Relaxed point defects in GeC9Si8 (P3m1)

Each is one defect in a periodic cell, named by the atoms that it adds and removes. Nearby atoms may have rearranged, and its site needn't be the most stable one. Unless it was free, the lattice is the bulk crystal's, which may come from another functional.

One interstitial H atom (C162Ge18HSi144, charge +1), loosely relaxed in r2SCAN+rVV10:
325
Lattice="9.2722 0 0 4.6361 8.0299 0 0 0 45.5643" pbc="T T T"
H 0.981 0.537 1.54
C 0.075 0.048 1.913
C 3.116 5.371 1.95
C 6.216 0.008 1.951
C 4.617 2.662 1.958
C 7.703 2.686 1.955
C 10.806 2.683 1.974
C 6.178 5.328 1.955
C 9.279 5.356 1.961
C 7.729 8.011 1.976
Ge 3.082 1.776 2.692
Ge 6.168 1.791 2.681
Ge 9.232 1.867 2.732
Ge 4.637 4.441 2.68
Ge 7.736 4.465 2.682
Ge 10.83 4.478 2.678
Ge 6.237 7.056 2.74
Ge 9.297 7.138 2.68
Ge 12.368 7.133 2.675
C 3.096 1.787 4.679
C 6.189 1.792 4.673
C 9.277 1.796 4.694
C 4.647 4.462 4.672
C 7.738 4.468 4.676
C 10.831 4.471 4.671
C 6.194 7.135 4.697
C 9.289 7.144 4.672
C 12.391 7.152 4.655
Si 0.012 0.006 5.307
Si 3.107 0.004 5.305
Si 6.191 0.008 5.292
Si 1.557 2.686 5.304
Si 4.639 2.677 5.299
Si 7.724 2.685 5.309
Si 6.188 5.343 5.31
Si 3.104 5.354 5.292
Si 9.282 5.357 5.298
C 0.003 -0.001 7.183
C 1.547 2.677 7.183
C 4.636 2.674 7.181
C 7.726 2.676 7.186
C 6.182 5.348 7.187
C 3.094 5.356 7.176
C 9.274 5.351 7.181
C 7.73 8.027 7.184
C 10.824 8.027 7.176
Si 3.095 1.785 7.814
Si 6.184 1.785 7.813
Si 9.276 1.788 7.814
Si 4.639 4.461 7.813
Si 7.732 4.462 7.816
Si 10.822 4.464 7.811
Si 6.188 7.137 7.814
Si 9.279 7.138 7.811
Si 12.369 7.139 7.813
C 3.096 1.787 9.688
C 6.187 1.786 9.687
C 9.278 1.788 9.688
C 4.641 4.464 9.687
C 7.734 4.464 9.688
C 10.824 4.465 9.686
C 6.188 7.14 9.688
C 9.28 7.141 9.686
C 12.369 7.141 9.686
Si 1.553 0.897 10.322
Si 4.644 0.897 10.322
Si 7.735 0.897 10.322
Si 3.098 3.574 10.322
Si 6.189 3.574 10.322
Si 9.281 3.575 10.323
Si 4.644 6.25 10.322
Si 7.736 6.251 10.322
Si 10.826 6.251 10.322
C 1.555 0.899 12.206
C 4.646 0.899 12.205
C 7.736 0.899 12.205
C 3.1 3.576 12.205
C 6.191 3.576 12.205
C 9.282 3.576 12.206
C 4.646 6.252 12.205
C 7.737 6.253 12.205
C 10.827 6.253 12.206
Si 3.097 1.789 12.833
Si 6.188 1.789 12.833
Si 9.279 1.789 12.833
Si 4.642 4.465 12.833
Si 7.733 4.465 12.833
Si 10.824 4.465 12.833
Si 6.188 7.142 12.833
Si 9.279 7.142 12.833
Si 12.37 7.142 12.833
C 3.093 1.785 14.711
C 6.184 1.785 14.711
C 9.275 1.785 14.71
C 4.639 4.462 14.71
C 7.729 4.462 14.71
C 10.82 4.462 14.711
C 6.184 7.139 14.71
C 9.274 7.139 14.711
C 12.365 7.139 14.71
Si 1.545 2.675 15.343
Si 4.636 2.675 15.343
Si 7.727 2.675 15.343
Si 3.091 5.352 15.343
Si 6.181 5.352 15.343
Si 9.272 5.352 15.343
Si 4.636 8.029 15.343
Si 7.726 8.029 15.343
Si 10.817 8.029 15.343
C 4.631 2.671 17.23
C 7.722 2.672 17.229
C 10.813 2.672 17.229
C 6.177 5.348 17.229
C 9.267 5.348 17.229
C 12.358 5.348 17.229
C 7.722 8.025 17.23
C 10.813 8.025 17.229
C 13.903 8.025 17.229
Si 3.089 1.782 17.853
Si 6.18 1.782 17.853
Si 9.27 1.782 17.853
Si 4.634 4.459 17.853
Si 7.725 4.459 17.853
Si 10.816 4.459 17.853
Si 6.18 7.135 17.852
Si 9.27 7.135 17.853
Si 12.361 7.135 17.853
C 3.091 1.785 19.735
C 6.182 1.784 19.735
C 9.272 1.785 19.734
C 4.636 4.461 19.734
C 7.727 4.461 19.735
C 10.818 4.461 19.735
C 6.182 7.138 19.734
C 9.273 7.138 19.735
C 12.363 7.138 19.734
Si 1.548 0.894 20.363
Si 4.639 0.894 20.364
Si 7.73 0.894 20.364
Si 3.094 3.571 20.364
Si 6.184 3.571 20.364
Si 9.275 3.571 20.364
Si 4.639 6.248 20.363
Si 7.73 6.248 20.364
Si 10.821 6.248 20.364
C 1.552 0.898 22.253
C 4.643 0.898 22.254
C 7.733 0.898 22.254
C 3.097 3.575 22.254
C 6.188 3.574 22.254
C 9.279 3.575 22.254
C 4.643 6.251 22.254
C 7.733 6.251 22.254
C 10.824 6.251 22.254
Si 3.094 1.788 22.873
Si 6.185 1.787 22.873
Si 9.276 1.787 22.873
Si 4.64 4.464 22.873
Si 7.73 4.464 22.873
Si 10.821 4.464 22.873
Si 6.185 7.141 22.873
Si 9.276 7.141 22.873
Si 12.367 7.141 22.873
C 3.091 1.785 24.758
C 6.182 1.785 24.759
C 9.272 1.785 24.758
C 4.636 4.461 24.759
C 7.727 4.461 24.758
C 10.818 4.461 24.758
C 6.182 7.138 24.758
C 9.273 7.138 24.758
C 12.363 7.138 24.758
Si 1.543 2.674 25.383
Si 4.634 2.675 25.384
Si 7.725 2.675 25.384
Si 6.179 5.351 25.383
Si 9.27 5.351 25.383
Si 12.361 5.351 25.383
Si 4.634 8.028 25.383
Si 7.724 8.028 25.383
Si 10.815 8.028 25.384
C 4.63 2.671 27.278
C 7.72 2.671 27.277
C 10.811 2.671 27.277
C 6.175 5.348 27.277
C 9.266 5.348 27.277
C 12.357 5.348 27.277
C 7.721 8.024 27.277
C 10.811 8.024 27.277
C 13.902 8.024 27.277
Si 3.087 1.781 27.892
Si 6.178 1.781 27.892
Si 9.269 1.782 27.892
Si 4.633 4.458 27.892
Si 7.724 4.458 27.892
Si 10.814 4.458 27.892
Si 6.178 7.135 27.892
Si 9.269 7.135 27.892
Si 12.36 7.135 27.892
C 3.09 1.784 29.781
C 6.181 1.784 29.782
C 9.271 1.784 29.781
C 4.635 4.46 29.781
C 7.726 4.461 29.781
C 10.817 4.461 29.781
C 6.181 7.137 29.781
C 9.271 7.137 29.781
C 12.362 7.137 29.781
Si 1.547 0.894 30.402
Si 4.637 0.894 30.403
Si 7.728 0.894 30.402
Si 3.092 3.57 30.403
Si 6.183 3.571 30.403
Si 9.274 3.57 30.403
Si 4.638 6.247 30.402
Si 7.728 6.247 30.403
Si 10.819 6.247 30.403
C 1.55 0.897 32.299
C 4.641 0.897 32.299
C 7.731 0.897 32.299
C 3.095 3.573 32.299
C 6.186 3.573 32.3
C 9.277 3.573 32.299
C 4.641 6.25 32.299
C 7.731 6.25 32.299
C 10.822 6.25 32.3
Si 3.092 1.786 32.91
Si 6.183 1.786 32.91
Si 9.274 1.786 32.91
Si 4.637 4.463 32.91
Si 7.728 4.463 32.91
Si 10.819 4.463 32.91
Si 6.183 7.14 32.91
Si 9.273 7.14 32.91
Si 12.365 7.14 32.91
C 3.088 1.783 34.802
C 6.179 1.783 34.803
C 9.269 1.783 34.802
C 4.633 4.459 34.803
C 7.724 4.459 34.803
C 10.815 4.459 34.803
C 6.178 7.136 34.802
C 9.269 7.136 34.803
C 12.36 7.136 34.802
Si 4.63 2.673 35.419
Si 7.721 2.673 35.419
Si 10.812 2.672 35.419
Si 6.176 5.35 35.419
Si 9.267 5.35 35.419
Si 12.357 5.35 35.419
Si 7.721 8.026 35.419
Si 10.812 8.026 35.419
Si 13.902 8.026 35.419
C 4.625 2.669 37.319
C 7.716 2.669 37.32
C 10.807 2.669 37.319
C 6.17 5.345 37.32
C 9.261 5.346 37.319
C 12.352 5.345 37.319
C 7.716 8.022 37.319
C 10.806 8.022 37.32
C 13.897 8.022 37.32
Si 3.083 1.779 37.926
Si 6.173 1.779 37.926
Si 9.264 1.779 37.926
Si 4.628 4.455 37.926
Si 7.719 4.456 37.926
Si 10.809 4.455 37.926
Si 6.173 7.133 37.926
Si 9.264 7.133 37.926
Si 12.354 7.132 37.925
C 3.083 1.78 39.823
C 6.173 1.781 39.823
C 9.265 1.781 39.823
C 4.629 4.456 39.823
C 7.719 4.457 39.822
C 10.811 4.456 39.822
C 6.174 7.134 39.823
C 9.264 7.135 39.822
C 12.354 7.133 39.823
Si 1.54 0.891 40.436
Si 4.63 0.891 40.438
Si 7.72 0.891 40.434
Si 3.086 3.566 40.438
Si 6.176 3.567 40.437
Si 9.267 3.568 40.434
Si 4.631 6.242 40.434
Si 7.722 6.243 40.435
Si 10.809 6.242 40.432
C 1.541 0.892 42.341
C 4.631 0.893 42.344
C 7.721 0.892 42.338
C 3.087 3.568 42.344
C 6.179 3.57 42.341
C 9.268 3.572 42.338
C 4.631 6.244 42.339
C 7.725 6.245 42.338
C 10.807 6.242 42.334
Si 6.173 1.783 42.945
Si 9.264 1.788 42.933
Si 4.63 4.456 42.945
Si 7.721 4.459 42.946
Si 10.81 4.456 42.945
Si 6.179 7.131 42.934
Si 9.263 7.136 42.946
Si 12.345 7.129 42.92
Si 3.082 1.781 42.95
C 3.076 1.776 44.831
C 6.17 1.782 44.823
C 9.255 1.784 44.815
C 4.628 4.453 44.823
C 7.721 4.459 44.824
C 10.804 4.452 44.825
C 6.169 7.127 44.817
C 9.257 7.131 44.826
C 12.317 7.111 44.796
Ge 13.857 8.005 45.413
Ge 6.163 0 45.529
Ge 4.623 2.669 45.54
Ge 7.712 2.677 45.534
Ge 10.803 2.673 45.539
Ge 3.081 5.337 45.528
Ge 6.173 5.343 45.534
Ge 9.265 5.349 45.543
Ge 7.716 8.02 45.539
